Relaxed surfaces of Hg3Hf3Os4Zr3 (I4mm)

Miller indices refer to the conventional cell with roughly a = 3.2 Å, c = 46.2 Å. A slab's termination, or an adsorbate's site, needn't be the most stable one. Unless it was free, the lattice is the bulk crystal's, which may come from another functional.

A (001) slab (3 Hf, 3 Hg, 4 Os and 3 Zr atoms), relaxed in RPBE with the first 7 atoms held:
13
Lattice="3.2403 0 0 0 3.2403 0 0 0 37.1511" pbc="T T F"
Hg 0 0 6.318
Zr 1.62 1.62 8.502
Os 0 0 10.17
Hf 1.62 1.62 11.845
Os 0 0 13.515
Zr 1.62 1.62 15.177
Hg 0 0 17.354
Hf 1.62 1.62 19.491
Os 0 0 21.108
Hf 1.62 1.62 22.807
Os 0 0 24.464
Zr 1.62 1.62 26.144
Hg 0 0 28.32

A (001) slab with H added as an adsorbate (1 H, 12 Hf, 12 Hg, 16 Os and 12 Zr atoms), relaxed in RPBE with the first 28 atoms held:
53
Lattice="6.4805 0 0 0 6.4805 0 0 0 37.1511" pbc="T T F"
Hg 0 0 6.318
Hg 3.24 0 6.318
Hg 0 3.24 6.318
Hg 3.24 3.24 6.318
Zr 1.62 1.62 8.502
Zr 4.86 1.62 8.502
Zr 1.62 4.86 8.502
Zr 4.86 4.86 8.502
Os 0 0 10.17
Os 3.24 0 10.17
Os 0 3.24 10.17
Os 3.24 3.24 10.17
Hf 1.62 1.62 11.845
Hf 4.86 1.62 11.845
Hf 1.62 4.86 11.845
Hf 4.86 4.86 11.845
Os 0 0 13.515
Os 3.24 0 13.515
Os 0 3.24 13.515
Os 3.24 3.24 13.515
Zr 1.62 1.62 15.177
Zr 4.86 1.62 15.177
Zr 1.62 4.86 15.177
Zr 4.86 4.86 15.177
Hg 0 0 17.354
Hg 3.24 0 17.354
Hg 0 3.24 17.354
Hg 3.24 3.24 17.354
Hf 1.618 1.618 19.504
Hf 4.861 1.619 19.504
Hf 1.619 4.861 19.504
Hf 4.861 4.861 19.504
Os 0 0 21.114
Os 3.24 0 21.116
Os 0 3.24 21.116
Os 3.24 3.24 21.113
Hf 1.624 1.624 22.821
Hf 4.855 1.625 22.821
Hf 1.625 4.855 22.821
Hf 4.856 4.856 22.82
Os -0.001 -0.001 24.45
Os 3.241 0 24.48
Os 0 3.241 24.48
Os 3.24 3.24 24.49
Zr 1.59 1.59 26.162
Zr 4.886 1.595 26.161
Zr 1.595 4.886 26.161
Zr 4.889 4.889 26.161
Hg 3.24 3.24 28.349
Hg 3.242 0.001 28.369
Hg 0.001 3.242 28.369
Hg 0.001 0.001 28.689
H 6.479 6.479 30.41

A (001) slab with H added as an adsorbate (1 H, 12 Hf, 12 Hg, 16 Os and 12 Zr atoms), relaxed in RPBE with the first 28 atoms held:
53
Lattice="6.4805 0 0 0 6.4805 0 0 0 37.1511" pbc="T T F"
Hg 0 0 6.321
Hg 3.24 0 6.321
Hg 0 3.24 6.321
Hg 3.24 3.24 6.321
Zr 1.62 1.62 8.5
Zr 4.86 1.62 8.5
Zr 1.62 4.86 8.5
Zr 4.86 4.86 8.5
Os 0 0 10.182
Os 3.24 0 10.182
Os 0 3.24 10.182
Os 3.24 3.24 10.182
Hf 1.62 1.62 11.837
Hf 4.86 1.62 11.837
Hf 1.62 4.86 11.837
Hf 4.86 4.86 11.837
Os 0 0 13.541
Os 3.24 0 13.541
Os 0 3.24 13.541
Os 3.24 3.24 13.541
Hf 1.62 1.62 15.155
Hf 4.86 1.62 15.155
Hf 1.62 4.86 15.155
Hf 4.86 4.86 15.155
Hg 0 0 17.297
Hg 3.24 0 17.297
Hg 0 3.24 17.297
Hg 3.24 3.24 17.297
Zr 1.619 1.619 19.48
Zr 4.861 1.619 19.48
Zr 1.619 4.861 19.48
Zr 4.862 4.862 19.48
Os 0 0 21.142
Os 3.24 0 21.145
Os 0 3.24 21.145
Os 3.24 3.24 21.143
Hf 1.624 1.624 22.813
Hf 4.856 1.625 22.812
Hf 1.625 4.856 22.812
Hf 4.857 4.857 22.812
Os 0 0 24.459
Os 3.241 0.002 24.494
Os 0.002 3.241 24.494
Os 3.239 3.239 24.504
Zr 1.587 1.587 26.163
Zr 4.889 1.596 26.158
Zr 1.596 4.889 26.158
Zr 4.889 4.889 26.153
Hg 3.244 3.244 28.347
Hg 3.254 0.003 28.361
Hg 0.003 3.254 28.361
Hg 0.013 0.013 28.694
H 6.446 6.446 30.415

A (001) slab with H added as an adsorbate (1 H, 12 Hf, 12 Hg, 16 Os and 12 Zr atoms), relaxed in RPBE with the first 28 atoms held:
53
Lattice="6.4805 0 0 0 6.4805 0 0 0 37.1511" pbc="T T F"
Hg 0 0 6.318
Hg 3.24 0 6.318
Hg 0 3.24 6.318
Hg 3.24 3.24 6.318
Zr 1.62 1.62 8.502
Zr 4.86 1.62 8.502
Zr 1.62 4.86 8.502
Zr 4.86 4.86 8.502
Os 0 0 10.17
Os 3.24 0 10.17
Os 0 3.24 10.17
Os 3.24 3.24 10.17
Hf 1.62 1.62 11.845
Hf 4.86 1.62 11.845
Hf 1.62 4.86 11.845
Hf 4.86 4.86 11.845
Os 0 0 13.515
Os 3.24 0 13.515
Os 0 3.24 13.515
Os 3.24 3.24 13.515
Zr 1.62 1.62 15.177
Zr 4.86 1.62 15.177
Zr 1.62 4.86 15.177
Zr 4.86 4.86 15.177
Hg 0 0 17.354
Hg 3.24 0 17.354
Hg 0 3.24 17.354
Hg 3.24 3.24 17.354
Hf 1.62 1.618 19.508
Hf 4.86 1.62 19.511
Hf 1.62 4.862 19.508
Hf 4.86 4.861 19.511
Os 3.241 0 21.122
Os 6.479 0 21.122
Os 3.243 3.24 21.122
Os 6.478 3.24 21.122
Hf 1.62 1.625 22.818
Hf 4.86 1.624 22.837
Hf 1.62 4.855 22.818
Hf 4.86 4.856 22.837
Os 3.245 0 24.473
Os 6.476 0 24.473
Os 0.001 3.24 24.498
Os 3.24 3.24 24.498
Zr 1.62 1.618 26.115
Zr 1.62 4.862 26.115
Zr 4.86 1.562 26.22
Zr 4.86 4.919 26.22
Hg 3.246 3.24 28.35
Hg 6.475 3.24 28.35
Hg 0.036 0 28.492
Hg 3.204 0 28.492
H 1.62 0 29.678

A (001) slab (12 Hf, 12 Hg, 16 Os and 12 Zr atoms), relaxed in RPBE with the first 28 atoms held:
52
Lattice="6.4805 0 0 0 6.4805 0 0 0 37.1511" pbc="T T F"
Hg 0 0 6.318
Hg 3.24 0 6.318
Hg 0 3.24 6.318
Hg 3.24 3.24 6.318
Zr 1.62 1.62 8.502
Zr 4.86 1.62 8.502
Zr 1.62 4.86 8.502
Zr 4.86 4.86 8.502
Os 0 0 10.17
Os 3.24 0 10.17
Os 0 3.24 10.17
Os 3.24 3.24 10.17
Hf 1.62 1.62 11.845
Hf 4.86 1.62 11.845
Hf 1.62 4.86 11.845
Hf 4.86 4.86 11.845
Os 0 0 13.515
Os 3.24 0 13.515
Os 0 3.24 13.515
Os 3.24 3.24 13.515
Zr 1.62 1.62 15.177
Zr 4.86 1.62 15.177
Zr 1.62 4.86 15.177
Zr 4.86 4.86 15.177
Hg 0 0 17.354
Hg 3.24 0 17.354
Hg 0 3.24 17.354
Hg 3.24 3.24 17.354
Hf 1.621 1.621 19.515
Hf 4.861 1.621 19.515
Hf 1.621 4.861 19.515
Hf 4.861 4.861 19.515
Os 0.001 0.001 21.13
Os 3.241 0.001 21.131
Os 0.001 3.241 21.131
Os 3.241 3.241 21.131
Hf 1.622 1.622 22.835
Hf 4.862 1.622 22.835
Hf 1.622 4.862 22.835
Hf 4.862 4.862 22.835
Os 0.002 0.002 24.488
Os 3.242 0.002 24.49
Os 0.002 3.242 24.49
Os 3.242 3.242 24.489
Zr 1.622 1.622 26.173
Zr 4.864 1.622 26.173
Zr 1.622 4.864 26.173
Zr 4.864 4.864 26.173
Hg 0.005 0.005 28.37
Hg 3.245 0.005 28.369
Hg 0.005 3.245 28.369
Hg 3.245 3.245 28.368
